Relaxed structures: amorphous SiO2/HfO2 with an oxide layer of 75% Be and 25% Na

Each slab has the added oxide between SiO2 below and HfO2 above. Learned potentials melted, quenched and relaxed it. DFT then relaxed only its middle, for up to 12 steps.

A slab (Be6Hf24Na2O103Si24), relaxed in r2SCAN:
159
Lattice="10.5 0 0 0 10.5 0 0 0 27" pbc="T T F"
O 4.016 4.548 5.022
O 1.372 5.433 5.141
O 9.2 5.596 5.093
O 5.059 8.904 5.102
O 6.581 5.103 5.227
O 3.246 7.139 5.201
O 7.426 7.683 5.267
O 7.062 10.428 5.339
O 5.934 2.507 5.385
O 8.515 2.015 5.489
O 2.529 9.743 5.48
Si 2.9 5.617 5.609
O 0.161 3.307 5.661
Si 5.436 4.038 5.693
Si 7.759 6.128 5.676
O 0.315 0.647 5.791
Si 0.003 4.905 5.814
Si 3.629 8.592 5.773
Si 6.535 8.962 5.768
Si 7.073 1.446 5.919
Si 9.963 1.967 6.191
Si 1.467 10.311 6.564
O 2.956 5.472 7.234
O 5.168 4.098 7.308
O 7.894 6.068 7.287
O 0.84 8.974 7.283
O 10.377 5.223 7.413
O 3.792 8.636 7.409
O 6.391 8.9 7.407
O 7.075 1.338 7.537
O 2.117 0.875 7.638
O 9.82 1.981 7.811
O 5.305 6.587 7.768
Si 4.356 5.309 8.032
O 4.625 1.343 8.117
Si 5.158 8.145 8.15
Si 9.157 5.873 8.266
Si 10.481 8.729 8.625
O 9.64 7.379 8.66
O 9.511 10.022 8.691
Si 3.16 1.213 8.797
Si 6.074 1.558 8.793
Si 9.835 1.074 9.183
O 2.708 2.584 9.557
O 4.294 4.917 9.581
O 6.109 2.911 9.663
O 8.996 5.131 9.672
O 5.05 8.401 9.706
O 1.077 8.707 9.843
O 3.176 0.005 9.938
O 6.202 0.319 9.937
O 0.729 0.769 10.031
O 10.449 2.981 10.146
O 8.554 1.257 10.172
O 1.293 4.871 10.349
Si 1.594 3.223 10.528
Si 5.481 4.203 10.46
Si 1.671 10.04 10.536
Si 10.178 4.556 10.565
Be 4.934 9.634 10.577
O 6.64 5.239 10.817
Si 7.539 0.258 10.918
O 7.994 9.235 11.262
O 4.693 3.749 11.824
Be 6.7 6.144 12.015
O 1.656 2.974 12.119
O 4.924 9.613 12.065
O 1.742 9.923 12.111
O 9.956 4.748 12.184
O 7.253 0.971 12.334
O 8.057 6.843 12.54
Na 3.923 7.609 12.591
Si 8.534 8.423 12.592
O 10.102 8.4 12.689
Be 0.757 3.962 12.929
O 5.566 5.97 13.029
Be 8.931 5.56 13.136
Be 0.685 9.376 13.085
Si 5.227 4.389 13.237
Be 4.677 10.02 13.457
Na 2.151 1.201 13.635
O 6.485 3.45 13.651
Si 7.146 0.361 13.808
O 7.862 9.32 13.888
O 5.675 0.253 14.422
O 0.921 4.162 14.381
O 4.146 4.359 14.445
O 3.561 9.568 14.395
O 8.597 4.931 14.453
O 0.698 9.949 14.491
O 8.034 1.178 14.878
Hf 7.788 3.328 15.104
O 2.672 2.75 16.246
O 2.622 8.024 16.22
O 9.501 8.136 16.202
Hf 0.848 9.239 16.234
Hf 4.181 9.577 16.22
O 9.574 2.852 16.261
Hf 0.84 3.98 16.252
O 6.145 8.698 16.321
O 6.125 3.344 16.354
Hf 4.163 4.282 16.379
Hf 8.106 9.639 16.357
O 2.422 5.213 16.923
O 2.295 10.498 16.942
O 9.93 0.042 16.988
O 10.425 5.508 17.095
O 4.648 0.787 17.323
O 4.712 6.062 17.269
O 7.571 0.74 17.496
O 7.655 6.121 17.648
Hf 2.732 6.973 17.845
Hf 6.164 7.342 17.833
Hf 2.773 1.67 17.876
Hf 9.436 1.78 17.902
Hf 6.144 2.077 17.901
Hf 9.446 6.929 17.857
O 0.87 2.621 18.207
O 0.894 8.021 18.232
O 4.272 8.428 18.249
O 7.902 8.647 18.238
O 4.314 3.168 18.271
O 7.892 3.079 18.357
O 2.605 5.023 19.856
O 6.107 5.024 19.855
O 9.605 5.023 19.855
O 2.604 10.275 19.868
O 6.107 10.274 19.865
O 9.603 10.274 19.87
O 2.605 2.494 20.055
O 6.102 2.495 20.056
O 9.603 2.495 20.056
O 2.605 7.749 20.06
O 6.104 7.747 20.059
O 9.605 7.748 20.06
Hf 0.855 3.609 20.337
Hf 4.354 3.608 20.339
Hf 7.853 3.61 20.338
Hf 4.355 8.861 20.35
Hf 0.855 8.862 20.352
Hf 7.854 8.861 20.351
Hf 2.604 1.025 21.45
Hf 6.104 1.023 21.449
Hf 2.604 6.27 21.442
Hf 6.104 6.27 21.442
Hf 9.604 6.269 21.442
Hf 9.603 1.027 21.451
O 0.854 4.974 21.812
O 4.355 4.974 21.812
O 7.857 4.975 21.812
O 0.855 10.229 21.827
O 4.358 10.226 21.824
O 7.852 10.228 21.826
O 0.854 2.171 21.867
O 4.353 2.168 21.87
O 7.852 2.171 21.868
O 0.854 7.415 21.871
O 4.353 7.415 21.872
O 7.852 7.415 21.871

A slab (Be6Hf24Na2O103Si24), relaxed in r2SCAN:
159
Lattice="10.5 0 0 0 10.5 0 0 0 28" pbc="T T F"
O 4.233 2.712 5.442
O 6.726 3.791 5.372
O 1.91 1.123 5.831
O 9.252 4.657 5.868
O 4.84 5.424 6.036
Si 5.255 3.833 6.057
O 0.233 6.815 6.185
O 0.331 9.541 6.207
Si 3.357 1.663 6.358
Si 7.985 3.82 6.4
O 4.16 0.255 6.586
O 8.288 2.269 6.719
O 8.543 8.26 6.661
Si 10.364 5.351 6.824
Si 10.164 8.204 6.82
Si 1.011 0.326 6.933
O 1.026 4.237 6.966
O 6.202 9.382 7.06
O 4.175 7.852 7.192
Si 4.406 6.244 7.402
Si 4.647 9.438 7.439
O 10.489 1.35 7.638
O 2.946 2.609 7.639
O 5.408 3.419 7.654
Si 7.622 9.087 7.714
O 7.623 4.59 7.79
O 3.037 5.492 7.792
Si 8.918 1.454 7.957
Si 2.288 4.052 7.967
O 8.337 10.475 8.05
O 1.908 10.267 8.157
O 9.9 5.67 8.356
O 10.433 8.205 8.434
Si 6.268 4.406 8.643
O 5.475 5.844 8.61
O 4.267 9.809 8.98
O 7.386 8.302 9.099
O 8.599 2.178 9.354
Si 10.288 6.881 9.362
O 1.969 3.99 9.55
Si 2.74 10.224 9.518
O 6.699 3.859 10.104
O 1.202 6.457 10.069
O 2.867 1.021 10.427
O 1.88 9.157 10.399
O 9.194 7.088 10.518
Si 7.67 2.636 10.573
Si 7.751 7.831 10.604
Si 1.553 5.018 10.729
O 6.602 6.937 11.211
O 6.644 1.621 11.338
O 0.133 4.511 11.333
O 7.91 9.176 11.52
O 0.997 2.066 11.734
Na 5.52 9.758 11.837
O 8.755 2.838 11.857
O 2.69 4.928 11.899
Si 1.354 9.223 11.925
Si 2.518 1.45 12.032
Si 10.404 3.177 12.193
O 3.93 2.2 12.302
Be 5.419 2.157 12.324
O 10.339 9.645 12.298
Be 5.856 6.923 12.515
O 1.606 7.772 12.515
O 2.382 10.33 12.618
Be 7.638 1.818 12.793
Si 8.787 9.63 12.833
O 5.072 5.585 12.879
O 8.303 0.581 13.252
Si 3.521 5.192 13.278
O 6.451 2.721 13.435
O 5.738 8.05 13.492
O 0.156 3.478 13.749
O 4.886 0.058 13.98
O 2.081 1.694 14.058
O 2.712 6.258 14.135
Si 1.563 7.382 14.095
O 8.408 8.668 14.11
Hf 6.149 4.453 14.339
O 7.761 5.551 14.393
O 3.95 4.17 14.506
O 0.099 6.941 14.514
Hf 2.992 10.418 14.834
Si 0.892 2.5 14.87
O 2.145 8.653 14.905
Hf 6.187 9.204 15.014
Hf 8.77 6.97 15.289
Na 5.446 1.683 15.362
O 10.119 1.657 15.395
O 7.225 0.233 15.863
O 1.551 3.309 16.113
O 6.003 3.727 16.129
O 4.57 9.644 16.212
O 7.034 7.573 16.35
O 1.973 0.51 16.481
Hf 8.949 0.742 16.636
O 2.084 6.254 16.634
Hf 3.501 4.538 16.686
O 4.513 6.389 16.662
O 9.59 6.026 16.922
Be 3.194 7.302 16.861
O 9.945 9.607 16.906
O 3.924 2.615 17.178
O 2.767 8.523 17.731
Be 8.895 4.952 17.765
O 8.151 2.249 17.854
Hf 6.127 6.418 17.9
Hf 2.05 2.274 17.992
Hf 6.172 2.947 18.039
O 7.445 4.856 17.996
Hf 1.123 9.681 18.013
Hf 0.825 5.968 18.075
Hf 4.334 9.872 18.164
O 2.252 4.349 18.295
O 10.48 1.331 18.467
O 5.041 4.609 18.532
O 5.458 1.031 18.55
O 10.03 4.201 18.568
O 0.309 7.851 18.635
O 5.273 8.091 18.644
Be 9.429 2.65 18.69
O 2.748 0.571 18.765
O 1.27 2.721 20.234
O 6.52 2.724 20.233
O 1.267 6.211 20.235
O 6.519 6.214 20.235
O 1.266 9.712 20.231
O 6.515 9.717 20.23
O 3.992 2.714 20.434
O 9.241 2.715 20.427
O 3.99 6.212 20.434
O 9.24 6.214 20.431
O 3.987 9.71 20.427
O 9.239 9.715 20.422
Hf 5.101 0.962 20.715
Hf 10.353 0.965 20.713
Hf 5.107 4.464 20.721
Hf 10.356 4.465 20.718
Hf 5.102 7.961 20.717
Hf 10.353 7.964 20.714
Hf 2.518 2.711 21.821
Hf 7.768 2.713 21.817
Hf 2.516 6.209 21.822
Hf 7.768 6.214 21.82
Hf 2.515 9.708 21.818
Hf 7.767 9.714 21.813
O 1.219 0.965 22.187
O 3.66 0.956 22.24
O 6.471 0.967 22.187
O 8.912 0.962 22.238
O 1.223 4.464 22.195
O 3.665 4.46 22.247
O 6.474 4.467 22.196
O 8.915 4.462 22.241
O 1.219 7.961 22.19
O 3.661 7.961 22.245
O 6.471 7.968 22.188
O 8.912 7.967 22.239

A slab (Be6Hf24Na2O103Si24), relaxed in r2SCAN:
159
Lattice="10.5 0 0 0 10.5 0 0 0 28" pbc="T T F"
O 2.177 1.953 5.105
O 4.917 3.121 5.367
O 10.025 1.533 5.524
O 7.594 2.522 5.62
O 1.139 9.95 5.625
O 7.888 10.375 5.753
Si 1.027 1.058 5.884
Si 3.613 2.255 5.878
O 4.228 0.771 6.052
O 7.317 7.693 6.15
Si 8.544 1.323 6.168
Si 6.32 3.353 6.204
O 6.665 4.953 6.212
O 0.892 7.412 6.364
O 9.104 5.886 6.485
O 3.289 8.769 6.503
O 0.946 4.78 6.706
Si 1.653 8.799 6.673
Si 7.544 6.204 6.792
Si 7.343 9.203 6.753
Si 0.102 6.146 7.014
Si 4.272 9.977 7.022
O 5.803 9.532 7.144
O 3.107 3.1 7.179
O 1.308 1.248 7.489
O 6.145 2.661 7.683
Si 2.081 4.221 7.714
O 8.712 1.345 7.813
O 8.376 9.32 8.033
O 3.034 5.487 8.069
O 1.35 9.315 8.214
O 3.615 0.023 8.407
O 7.179 6.339 8.371
Si 2.012 0.276 8.601
O 10.498 6.438 8.594
Si 8.544 0.18 8.937
O 5.312 4.58 9.055
O 1.621 3.674 9.191
Si 5.902 3.062 9.269
Si 6.02 5.983 9.408
Si 3.278 6.314 9.432
O 4.738 7.035 9.462
O 7.231 0.384 9.799
O 9.797 0.214 9.942
O 2.041 7.28 9.894
O 5.074 1.938 10.036
Si 0.517 6.641 10.091
O 1.799 0.569 10.164
O 7.112 3.442 10.353
Be 5.974 0.78 10.502
Si 1.965 4.268 10.673
O 3.297 5.227 10.662
O 9.865 7.465 10.826
O 6.669 5.968 10.891
Si 0.455 0.302 11.026
O 0.731 5.283 10.968
Si 7.165 4.528 11.578
O 2.321 3.199 11.786
O 0.405 9.47 11.95
O 5.731 0.142 11.962
O 8.176 9.047 12.048
Na 4.66 6.651 12.069
Si 9.659 8.415 12.104
O 0.449 1.463 12.157
O 8.623 4.535 12.183
Si 1.823 2.08 12.823
O 6.008 4.434 12.783
Si 6.971 9.872 12.834
Be 4.658 1.006 12.871
O 3.017 0.988 13.097
O 10.05 7.679 13.514
Be 8.956 4.074 13.559
O 7.719 0.458 13.727
O 6.16 8.744 13.664
O 5.396 1.789 13.961
O 3.289 9.03 14.041
O 1.301 2.695 14.195
Si 6.003 5.213 14.241
O 7.339 6.106 14.23
Be 7.05 1.717 14.34
O 8.192 2.948 14.322
O 4.69 6.201 14.333
Na 9.86 1.022 14.402
Be 2.62 10.495 14.533
O 9.823 4.836 14.647
O 1.971 5.902 14.553
Hf 1.552 7.944 14.557
O 1.133 9.977 14.951
Hf 8.96 6.771 15.117
Hf 4.904 8.425 15.13
Hf 1.099 4.231 15.477
O 5.997 4.2 15.539
O 3.304 0.804 15.797
Hf 4.71 2.342 15.771
O 3.306 3.793 15.852
O 6.834 1.759 16.016
O 0.246 7.778 16.105
Hf 8.192 3.586 16.228
Hf 3.544 5.8 16.247
O 2.849 7.757 16.157
O 8.139 8.124 16.243
Be 0.388 9.739 16.38
O 10.173 2.98 16.502
O 5.452 9.741 16.529
O 5.22 7.032 16.593
O 9.8 0.318 16.79
O 8.496 5.537 16.78
O 1.602 5.463 17.034
Hf 6.712 0.476 17.627
O 1.328 9.494 17.647
Si 10.143 1.653 17.657
Hf 2.861 0.33 17.766
O 4.936 1.724 17.771
O 1.331 1.837 17.913
O 8.455 2.202 17.891
Hf 1.53 7.425 17.937
Hf 8.311 7.326 18.042
Hf 5.199 8.023 18.336
O 3.41 6.439 18.409
O 7.001 9.07 18.475
O 6.67 6.37 18.559
O 10.217 6.692 18.561
O 3.682 9.245 18.574
O 6.721 3.743 19.361
O 3.261 3.774 19.352
O 10.245 3.8 19.384
O 10.086 1.298 19.499
O 6.707 1.189 19.578
O 3.184 1.273 19.615
Hf 1.518 2.823 19.836
Hf 4.98 2.771 19.804
Hf 8.484 2.842 19.915
O 1.48 7.222 20.214
O 4.982 7.221 20.208
O 8.494 7.218 20.212
Hf 3.252 5.688 20.41
Hf 6.757 5.685 20.41
Hf 10.252 5.684 20.412
O 1.501 4.699 20.909
O 5.002 4.702 20.907
O 8.501 4.695 20.918
O 1.485 9.792 20.89
O 4.99 9.794 20.878
O 8.485 9.788 20.893
Hf 3.232 0.393 21.427
Hf 6.733 0.393 21.439
Hf 10.231 0.391 21.438
O 1.491 1.729 21.593
O 4.989 1.729 21.595
O 8.492 1.725 21.61
Hf 1.488 8.124 22.019
Hf 4.989 8.129 22.014
Hf 8.491 8.121 22.02
O 6.742 6.876 22.148
O 3.241 6.874 22.151
O 10.242 6.87 22.157
O 3.244 9.315 22.73
O 6.731 9.314 22.739
O 10.237 9.311 22.739

A slab (Be6Hf24Na2O103Si24), relaxed in r2SCAN:
159
Lattice="10.5 0 0 0 10.5 0 0 0 28" pbc="T T F"
O 7.251 0.693 5.444
O 4.544 0.043 5.527
O 0.292 7.362 5.474
O 1.915 9.595 5.599
O 9.718 9.804 5.559
O 3.735 7.748 5.669
O 5.562 2.706 5.917
O 0.119 4.393 5.892
Si 0.486 8.895 6.044
Si 3.477 9.357 6.05
Si 5.759 1.071 6.081
Si 8.717 0.44 6.176
O 9.642 1.796 6.174
O 4.323 5.068 6.174
Si 0.344 5.976 6.371
Si 3.5 6.407 6.631
Si 5.507 4.121 6.789
O 1.92 6.02 6.848
Si 10.071 3.192 6.886
O 6.832 5.11 6.921
O 9.479 6.137 7.3
O 8.28 10.356 7.647
O 5.866 0.78 7.677
O 8.721 3.647 7.651
O 0.529 8.757 7.678
O 3.595 9.379 7.678
Si 8.234 5.179 7.788
O 0.654 3.058 8.102
O 4.152 6.838 8.058
O 6.113 8.684 8.063
O 5.189 3.599 8.297
Si 6.819 10.139 8.33
Si 4.563 8.34 8.482
O 0.574 0.648 8.674
Si 0.458 9.596 9.05
O 7.789 5.886 9.191
Si 0.463 2.102 9.361
O 9.491 9.27 9.565
Si 5.519 3.668 9.862
O 7.123 10.078 9.963
O 7.105 3.386 10.091
O 4.391 8.411 10.089
O 1.469 9.042 10.128
O 9.549 2.364 10.157
O 5.039 5.195 10.278
O 1.642 2.552 10.367
Si 8.401 9.316 10.686
Si 8.097 6.142 10.758
O 4.784 2.712 10.969
Si 8.477 3.28 10.956
O 9.054 4.84 11.126
O 8.238 7.722 11.069
Be 1.543 7.944 11.18
O 1.033 6.567 11.408
Si 4.19 8.583 11.667
Si 5.365 5.687 11.763
O 6.949 5.805 11.882
Si 1.402 2.562 11.956
O 8.967 10.134 11.969
O 2.675 8.562 12.233
O 0.71 1.15 12.261
Be 0.737 5.503 12.319
O 4.722 7.084 12.348
O 4.983 9.796 12.279
O 8.109 2.615 12.394
Si 4.391 3.011 12.536
O 0.514 3.834 12.493
O 2.792 2.859 12.686
O 4.881 4.572 12.82
Si 10.178 0.095 12.967
Be 2.061 9.447 13.386
O 0.539 9.402 13.549
Si 7.969 1.694 13.754
O 4.928 2.15 13.751
O 6.932 0.496 13.87
Be 0.375 4.09 14.037
O 0.655 5.665 13.983
Hf 4.991 0.061 14.134
O 9.441 1.036 14.091
O 2.846 0.06 14.157
Na 7.968 4.97 14.427
Hf 4.634 6.843 14.611
O 3.2 5.216 14.743
O 4.978 8.717 14.908
O 7.694 2.758 14.959
Si 1.864 6.076 14.982
O 6.512 6.538 14.984
O 2.505 7.588 15.014
O 0.046 3.338 15.242
Be 2.205 0.127 15.534
Na 3.552 3.036 15.581
O 5.068 0.814 16.246
O 1.084 0.896 16.359
O 8.278 0.653 16.528
O 1.384 5.993 16.549
Hf 6.616 2.101 16.573
Hf 9.879 2.055 16.552
O 8.406 5.78 16.573
O 2.913 9.776 16.627
O 4.627 6.659 16.781
Hf 6.942 7.179 16.844
O 5.577 3.753 16.914
Hf 2.701 7.751 17.189
O 8.694 8.248 17.487
O 8.13 2.959 17.603
O 0.823 8.442 17.686
O 6.298 8.977 17.74
O 3.055 3.842 17.773
Be 10.052 7.57 17.785
O 10.414 3.565 17.976
Hf 4.645 10.267 18.036
Hf 4.663 5.033 18.084
Hf 8.086 10.085 18.14
Hf 1.427 4.796 18.195
Hf 8.599 4.76 18.176
Hf 1.483 10.353 18.157
O 10.05 0.672 18.533
O 6.648 5.966 18.528
O 6.473 0.951 18.558
O 10.14 6.223 18.638
O 3.091 1.019 18.674
O 2.961 6.245 18.68
O 3.305 8.858 18.722
O 1.337 5.008 20.28
O 4.836 5.006 20.278
O 8.333 5.009 20.281
O 1.338 10.259 20.277
O 4.835 10.255 20.279
O 8.334 10.258 20.276
O 1.337 2.285 20.473
O 4.835 2.282 20.473
O 8.335 2.285 20.472
O 1.335 7.534 20.471
O 4.835 7.531 20.473
O 8.335 7.533 20.472
Hf 3.085 1.168 20.764
Hf 6.585 1.168 20.763
Hf 10.085 1.171 20.76
Hf 3.084 6.417 20.761
Hf 6.584 6.417 20.764
Hf 10.084 6.419 20.764
Hf 1.337 3.754 21.864
Hf 4.836 3.753 21.862
Hf 8.335 3.753 21.863
Hf 1.336 9.004 21.86
Hf 4.836 9.002 21.862
Hf 8.335 9.004 21.86
O 3.086 5.045 22.235
O 6.583 5.045 22.236
O 10.085 5.047 22.237
O 3.085 10.294 22.236
O 6.586 10.295 22.235
O 10.084 10.297 22.229
O 3.085 2.604 22.291
O 6.586 2.604 22.289
O 10.085 2.606 22.288
O 3.084 7.853 22.286
O 6.585 7.854 22.289
O 10.085 7.857 22.288

A slab (Be6Hf24Na2O103Si24), relaxed in r2SCAN:
159
Lattice="10.5 0 0 0 10.5 0 0 0 28" pbc="T T F"
O 6.674 5.241 5.411
O 9.338 4.465 5.552
O 8.583 6.984 5.641
O 5.724 2.921 5.656
O 5.652 0.36 5.785
O 0.932 2.723 5.928
O 3.814 4.537 5.867
O 0.122 8.522 5.883
O 7.84 9.416 5.879
Si 8.158 5.497 6.041
O 5.369 8.294 6.032
O 1.144 0.239 6.126
Si 5.435 4.437 6.11
O 3.397 1.702 6.219
O 3.029 6.829 6.248
Si 9.041 8.372 6.297
Si 5.002 1.686 6.402
Si 6.322 9.556 6.445
Si 0.051 3.935 6.506
Si 1.845 1.586 6.628
O 1.177 5.092 6.728
Si 1.333 9.261 6.73
Si 2.759 5.348 6.829
O 2.973 9.179 6.773
Si 4.019 7.942 6.863
O 5.596 4.886 7.672
O 8.157 5.403 7.669
O 5.412 1.902 7.947
O 9.838 3.473 7.901
O 8.956 8.503 7.919
O 6.14 9.698 8.063
O 1.737 1.59 8.248
O 4.577 7.365 8.3
O 0.969 8.95 8.287
O 3.217 5.222 8.412
Si 8.679 4.283 8.719
Si 4.744 5.787 8.725
Si 9.995 9.21 8.932
O 9.903 0.354 8.981
Si 6.349 2.184 9.22
O 7.448 3.324 9.177
Si 0.698 1.258 9.483
O 7.164 0.882 9.653
Si 6.231 10.039 9.652
O 9.229 4.917 10.09
O 5.256 5.475 10.203
O 0.164 2.467 10.368
O 5.376 2.747 10.43
O 9.691 8.578 10.414
O 7.054 8.872 10.366
O 1.667 0.366 10.5
O 4.931 10.483 10.474
Si 5.604 4.203 11.159
Si 8.268 8.3 11.22
O 7.941 6.736 11.319
Si 8.429 5.227 11.471
Be 5.079 1.033 11.594
Be 0.752 2.783 11.698
O 7.1 4.329 11.717
O 1.892 3.821 11.833
Si 2.146 0.634 12.007
Na 1.008 5.856 12.037
O 3.494 1.673 12.098
O 4.516 4.158 12.34
O 6.217 1.137 12.627
Si 3.196 3.264 12.577
O 9.44 5.085 12.707
O 8.33 8.81 12.741
O 0.975 1.532 12.775
O 2.471 9.856 12.854
O 8.822 0.643 13.719
Be 1.725 8.956 13.74
Si 7.222 1.064 13.841
O 5.104 7.051 13.832
Be 8.885 5.739 13.987
O 2.243 7.567 14.079
O 2.936 3.327 14.159
Be 3.665 6.999 14.313
O 9.472 7.059 14.508
O 7.275 2.469 14.646
O 7.548 5.239 14.619
Hf 8.662 9.01 14.645
O 0.388 9.215 14.563
Hf 0.094 0.975 14.699
O 6.807 10.293 14.846
O 1.145 5.301 14.938
Si 2.545 4.511 15.178
O 0.047 2.731 15.334
O 3.661 5.675 15.288
Hf 5.79 6.234 15.43
Si 7.247 3.833 15.466
Hf 0.762 7.166 15.465
O 7.261 7.925 15.918
O 5.774 4.208 15.984
O 9.28 0 16.246
O 4.433 7.98 16.168
Hf 5.586 9.562 16.325
O 1.482 0.955 16.385
Be 1.062 2.523 16.484
O 2.369 3.65 16.54
O 8.304 3.875 16.682
O 4.22 0.327 16.813
O 9.74 7.505 17.116
O 1.936 7.398 17.166
O 5.908 6.351 17.654
Hf 7.634 7.508 17.927
Hf 2.631 0.395 17.954
O 0.477 2.772 17.978
Hf 4.186 7.442 18.146
O 5.997 8.834 18.119
Hf 9.574 0.339 18.189
Hf 9.367 3.991 18.3
Na 5.755 4.137 18.366
O 0.765 9.728 18.409
Hf 2.064 4.067 18.452
O 0.532 5.391 18.487
Hf 0.546 7.627 18.549
O 8.601 2.12 18.817
O 2.966 2.204 18.82
O 3.312 5.658 18.799
O 8.345 5.765 18.836
O 3.259 9.109 18.829
O 8.555 9.22 18.794
O 4.597 0.441 20.455
O 9.849 0.449 20.459
O 4.591 3.944 20.45
O 9.843 3.958 20.456
O 4.599 7.439 20.458
O 9.851 7.463 20.467
O 2.062 3.947 20.643
O 7.315 3.953 20.65
O 2.068 0.447 20.652
O 7.318 0.448 20.655
O 2.069 7.45 20.655
O 7.321 7.452 20.662
Hf 3.179 2.198 20.932
Hf 8.428 2.202 20.936
Hf 3.182 5.696 20.933
Hf 8.433 5.702 20.946
Hf 3.184 9.198 20.938
Hf 8.437 9.202 20.95
Hf 5.844 0.445 22.043
Hf 0.595 0.451 22.044
Hf 5.84 3.946 22.038
Hf 0.594 3.951 22.04
Hf 5.846 7.445 22.046
Hf 0.6 7.452 22.05
O 4.543 2.197 22.409
O 9.794 2.21 22.41
O 4.547 5.69 22.412
O 9.802 5.706 22.42
O 4.548 9.194 22.416
O 9.8 9.21 22.431
O 1.738 2.201 22.462
O 6.985 2.199 22.461
O 1.744 5.697 22.461
O 6.99 5.695 22.471
O 1.744 9.202 22.467
O 6.99 9.199 22.473

A slab (Be6Hf24Na2O103Si24), relaxed in r2SCAN:
159
Lattice="10.5 0 0 0 10.5 0 0 0 27" pbc="T T F"
O 9.456 5.36 5.075
O 6.75 5.894 5.097
O 4.896 7.964 5.071
O 4.37 0.25 5.372
O 0.571 7.324 5.371
O 1.628 4.806 5.457
O 4.18 5.397 5.529
O 2.514 9.02 5.473
Si 5.356 6.507 5.69
O 6.089 2.103 5.838
O 3.513 2.834 5.816
Si 0.357 5.767 5.81
Si 4.083 9.208 5.795
O 0.042 10.028 5.825
Si 8.049 5.33 5.902
Si 1.043 8.726 6.032
Si 3.06 4.377 6.13
Si 4.574 1.642 6.189
O 7.927 3.803 6.41
O 8.487 1.21 6.607
Si 7.349 2.369 6.819
Si 9.803 0.37 7.029
O 8.207 6.273 7.222
O 5.62 6.753 7.273
O 0.142 5.611 7.431
O 4.476 9.098 7.376
O 1.114 8.47 7.624
O 0.369 1.413 7.734
O 4.504 1.344 7.794
O 2.906 4.525 7.753
Si 4.758 7.742 8.21
O 9.441 9.755 8.158
Si 9.351 6.058 8.336
O 6.78 2.412 8.355
O 3.315 7.041 8.376
Si 0.017 8.71 8.782
Si 5.678 1.355 8.941
Si 2.871 5.592 8.982
O 9.604 7.442 9.091
O 6.43 10.43 9.201
Si 0.514 1.701 9.309
O 0.426 3.257 9.633
O 9.208 5.053 9.586
O 5.525 8.02 9.598
O 1.431 5.615 9.764
O 1.949 1.252 9.922
O 3.993 5.199 10.098
O 0.888 9.131 10.072
O 9.851 0.994 10.207
Si 0.183 4.69 10.27
O 5.121 1.84 10.384
Si 6.23 9.285 10.362
O 2.631 3.378 11.33
O 7.456 8.786 11.255
Si 2.204 1.848 11.414
Na 6.94 5.274 11.386
O 5.204 9.948 11.436
Si 3.696 4.58 11.581
Si 0.817 8.756 11.645
O 0.191 7.302 11.716
Si 9.973 0.846 11.819
Si 4.894 0.987 11.782
O 10.394 4.776 11.876
O 3.334 1.048 12.177
O 0.801 1.719 12.262
O 5.089 4.229 12.313
O 10.202 9.795 12.293
O 2.215 8.84 12.415
O 8.652 1.385 12.503
O 2.894 5.54 12.578
Si 9.991 6.199 12.653
O 8.412 6.484 12.66
O 5.699 1.652 13.015
Hf 7.615 8.39 13.272
Be 5.37 3.219 13.543
Na 0.66 3.567 13.957
Si 2.778 8.807 13.97
Hf 7.646 1.589 14.142
O 0.11 6.294 14.129
O 6.196 7.396 14.063
O 4.028 9.758 14.098
O 6.836 10.13 14.095
O 6.782 3.458 14.235
Hf 3.533 5.416 14.449
O 3.17 7.35 14.527
O 4.127 3.295 14.586
Be 5.322 10.327 14.559
O 9.11 3.063 14.769
Be 8.005 4.151 14.827
O 1.41 9.176 14.868
O 8.59 8.079 15.109
O 2.024 4.707 15.426
Hf 0.153 7.794 15.5
O 8.105 5.415 15.747
O 5.086 0.638 15.927
O 8.647 0.879 15.857
O 5.091 5.792 15.885
Hf 6.795 6.999 15.913
O 1.914 1.255 16.028
Hf 3.667 2.216 16.23
Be 9.331 2.597 16.273
O 1.49 6.929 16.672
O 10.38 3.69 16.99
O 5.49 2.99 17.144
O 6.473 8.668 17.058
O 10.322 9.098 17.089
O 8.062 2.942 17.24
Hf 1.442 4.931 17.343
Be 2.797 7.452 17.269
O 3.223 8.927 17.337
Be 6.752 2.201 17.39
Hf 1.596 10.4 17.376
O 3.137 3.708 17.548
Hf 8.755 10.297 17.48
Hf 4.911 4.824 17.646
Hf 8.685 4.807 17.629
Hf 5.029 9.964 17.585
O 6.805 5.875 17.979
O 6.8 0.776 18.054
O 3.413 0.869 18.064
O 10.317 0.888 18.077
O 10.207 6.013 18.098
O 3.385 6.238 18.067
O 1.562 4.885 19.707
O 5.069 4.886 19.709
O 8.563 4.882 19.711
O 1.562 10.135 19.707
O 5.072 10.135 19.709
O 8.563 10.133 19.712
O 1.561 2.158 19.9
O 5.064 2.16 19.902
O 8.561 2.158 19.908
O 1.564 7.41 19.899
O 5.066 7.41 19.903
O 8.564 7.409 19.905
Hf 3.314 1.046 20.191
Hf 6.813 1.042 20.196
Hf 10.311 1.043 20.194
Hf 3.314 6.296 20.191
Hf 6.815 6.293 20.195
Hf 10.313 6.294 20.193
Hf 1.563 3.63 21.289
Hf 5.064 3.629 21.292
Hf 8.562 3.629 21.294
Hf 1.565 8.88 21.29
Hf 5.067 8.88 21.292
Hf 8.566 8.879 21.294
O 3.312 2.482 21.715
O 6.81 2.479 21.722
O 10.314 2.481 21.719
O 3.312 4.922 21.661
O 6.813 4.92 21.668
O 10.312 4.921 21.666
O 3.314 7.732 21.717
O 6.815 7.728 21.721
O 10.317 7.731 21.717
O 3.315 10.172 21.66
O 6.814 10.169 21.67
O 10.314 10.171 21.667
